Relaxed structures: KTa0.25Nb0.75O3/BaTiO3 on KNbO3(001)

Each layer is strained to the substrate's lattice, and an alloy is one ordered cell. In a superlattice, the layers' middles were held while the interfaces relaxed.

A superlattice of the two layers (Ba11K13Nb10O72Ta3Ti11), relaxed in r2SCAN:
120
Lattice="5.652 0 0 0 5.652 0 0.0001 0.0001 47.9177" pbc="T T T"
O 1.449 1.419 0.015
O 4.285 1.394 0.021
O 1.449 4.233 0.015
O 4.285 4.258 0.021
Ba 2.824 0 2.008
O 5.645 0 2.013
O 2.829 2.826 1.995
Ba 5.647 2.826 2.008
Ti 0.1 0 3.971
O 1.361 1.396 3.997
O 4.181 1.435 3.999
Ti 2.924 2.826 4.017
O 4.181 4.217 3.999
O 1.361 4.256 3.997
Ba 2.841 0 6.002
O 5.638 0 6.004
Ba 0.017 2.826 6.002
O 2.812 2.826 5.994
Ti 0 0 7.985
O 1.413 1.413 7.985
O 4.239 1.413 7.985
Ti 2.826 2.826 7.985
O 1.413 4.239 7.985
O 4.239 4.239 7.985
O 0 0 9.981
Ba 2.826 0 9.981
Ba 0 2.826 9.981
O 2.826 2.826 9.981
Ti 0 0 11.977
O 1.413 1.413 11.977
O 4.239 1.413 11.977
Ti 2.826 2.826 11.977
O 1.413 4.239 11.977
O 4.239 4.239 11.977
O 0 0 13.973
Ba 2.826 0 13.973
Ba 0 2.826 13.973
O 2.826 2.826 13.973
Ti 0.1 0 15.974
O 1.357 1.394 15.97
O 4.179 1.433 15.971
Ti 2.925 2.826 15.96
O 4.179 4.219 15.971
O 1.357 4.258 15.97
O 0 0 17.965
Ba 2.816 0 17.992
O 2.827 2.826 17.973
Ba 5.645 2.826 17.959
Ti 2.702 2.826 19.929
Ti 5.526 0 19.957
O 4.309 1.397 19.954
O 1.463 1.451 19.959
O 1.463 4.201 19.959
O 4.309 4.255 19.954
K 2.803 0 21.895
Ba 5.63 2.826 21.886
O 0.016 0 21.992
O 2.843 2.826 22.005
Nb 2.806 2.826 23.949
Ta 5.635 0 23.964
O 1.412 1.419 23.963
O 4.264 1.424 23.965
O 1.412 4.233 23.963
O 4.264 4.228 23.965
K 2.855 0 25.962
O 5.647 0 25.96
K 0.029 2.826 25.979
O 2.816 2.826 25.967
Nb 0.126 0 27.959
O 1.381 1.41 27.958
O 4.208 1.414 27.957
Nb 2.952 2.826 27.951
O 1.382 4.242 27.958
O 4.208 4.238 27.957
K 2.855 0 29.957
O 5.641 0 29.953
K 0.029 2.826 29.958
O 2.813 2.826 29.954
Ta 0 0 31.942
O 1.412 1.412 31.942
O 4.24 1.412 31.942
Nb 2.826 2.826 31.942
O 1.412 4.24 31.942
O 4.24 4.24 31.942
O 0 0 33.938
K 2.826 0 33.943
K 0 2.826 33.943
O 2.826 2.826 33.939
Nb 0 0 35.936
O 1.413 1.413 35.936
O 4.239 1.413 35.936
Nb 2.826 2.826 35.936
O 1.413 4.239 35.936
O 4.239 4.239 35.936
O 0 0 37.934
K 2.826 0 37.929
K 0 2.826 37.929
O 2.826 2.826 37.933
Ta 0.075 0 39.948
O 1.386 1.417 39.929
O 4.208 1.412 39.926
Nb 2.901 2.826 39.906
O 1.386 4.235 39.929
O 4.208 4.24 39.926
K 2.813 0 41.922
O 5.651 0 41.917
O 2.833 2.826 41.926
K 5.638 2.826 41.921
O 1.446 1.416 43.922
O 4.269 1.413 43.919
Nb 2.702 2.826 43.876
O 1.446 4.236 43.922
O 4.269 4.239 43.919
Nb 5.525 0 43.96
O 0.011 0 45.917
K 2.767 0 45.922
O 2.861 2.826 45.911
K 5.602 2.826 45.922
Nb 2.734 2.826 47.843
Ti 5.527 0 47.854
